Relaxed crystal structures

Cs3Y2I9 (P63/mmc), relaxed in r2SCAN:
{"group": "P6_3/mmc", "cell": {"a": 8.508, "c": 21.606}, "sites": [["Cs", "2b", 0, 0, 0.25], ["Cs", "4f", "1/3", "2/3", 0.0667], ["Y", "4f", "1/3", "2/3", 0.8441], ["I", "6h", 0.5041, 0.0082, 0.25], ["I", "12k", 0.8363, 0.6726, 0.085]]}

Cs2NaYI6 (P21/c), relaxed in r2SCAN:
{"group": "P2_1/n", "cell": {"a": 8.536, "b": 8.715, "c": 12.303, "beta": 90.16}, "sites": [["Y", "2a", 0, 0, 0], ["Na", "2d", 0, 0, 0.5], ["Cs", "4e", 0.5156, 0.948, 0.2499], ["I", "4e", 0.055, 0.0004, 0.2434], ["I", "4e", 0.7136, 0.2015, 0.0291], ["I", "4e", 0.2008, 0.285, 0.9742]]}

NaY2Al3Hf2O12 (I41/acd), relaxed in r2SCAN:
{"group": "I4_1/acd", "origin": 2, "cell": {"a": 12.373, "c": 12.507}, "sites": [["Y", "16e", 0.3802, 0, 0.25], ["Na", "8b", 0, 0.25, 0.125], ["Hf", "16c", 0, 0, 0], ["Al", "16e", 0.1262, 0, 0.25], ["Al", "8a", 0, 0.25, 0.375], ["O", "32g", 0.2966, 0.717, 0.095], ["O", "32g", 0.1568, 0.5291, 0.0539], ["O", "32g", 0.4406, 0.3471, 0.0375]]}

Cs3Y2I9 (C2/c), relaxed in r2SCAN:
{"group": "C2/c", "cell": {"a": 8.497, "b": 14.742, "c": 21.672, "beta": 93.1}, "sites": [["Cs", "4e", 0, -0.0087, 0.25], ["Cs", "8f", 0.0048, 0.3296, 0.0682], ["Y", "8f", 0.5134, 0.1639, 0.1561], ["I", "4e", 0.5, 0.0014, 0.25], ["I", "8f", 0.2553, 0.2437, 0.2389], ["I", "8f", 0.5234, 0.3349, 0.087], ["I", "8f", 0.2697, 0.0794, 0.0745], ["I", "8f", 0.7788, 0.0822, 0.0949]]}

CaY2ScAl3HfO12 (Ibca), relaxed in r2SCAN:
{"group": "Ibca", "cell": {"a": 12.383, "b": 12.353, "c": 12.437}, "sites": [["Y", "8c", 0.1256, 0, 0.25], ["Y", "8d", 0.25, 0.131, 0], ["Ca", "8e", 0, 0.25, 0.1281], ["Hf", "8a", 0, 0, 0], ["Sc", "8b", 0.25, 0.25, 0.25], ["Al", "8c", 0.3736, 0, 0.25], ["Al", "8d", 0.25, 0.3752, 0], ["Al", "8e", 0, 0.25, 0.3739], ["O", "16f", -0.0317, 0.0497, 0.1553], ["O", "16f", 0.1561, -0.0295, 0.0531], ["O", "16f", 0.0563, 0.1546, -0.0338], ["O", "16f", 0.3027, 0.2171, 0.4063], ["O", "16f", 0.4055, 0.3105, 0.2145], ["O", "16f", 0.2193, 0.4076, 0.3073]]}

YOI (P4/nmm), relaxed in r2SCAN:
{"group": "P4/nmm", "origin": 2, "cell": {"a": 3.937, "c": 9.544}, "sites": [["Y", "2c", 0.25, 0.25, 0.1135], ["O", "2a", 0.75, 0.25, 0], ["I", "2c", 0.25, 0.25, 0.6862]]}

Cs3Y2I9 (R-3c), relaxed in r2SCAN:
{"group": "R-3c", "cell": {"a": 14.742, "c": 21.199}, "sites": [["Cs", "18e", 0.6616, 0, 0.25], ["Y", "12c", 0, 0, 0.3466], ["I", "18e", 0.1605, 0, 0.25], ["I", "36f", 0.1719, 0.1777, 0.4135]]}

Cs3Y2I9 (P-3m1), relaxed in r2SCAN:
{"group": "P-3m1", "cell": {"a": 8.526, "c": 10.567}, "sites": [["Cs", "1a", 0, 0, 0], ["Cs", "2d", "1/3", "2/3", 0.3537], ["Y", "2d", "1/3", "2/3", 0.8163], ["I", "3e", 0.5, 0, 0], ["I", "6i", 0.1648, 0.8352, 0.6706]]}
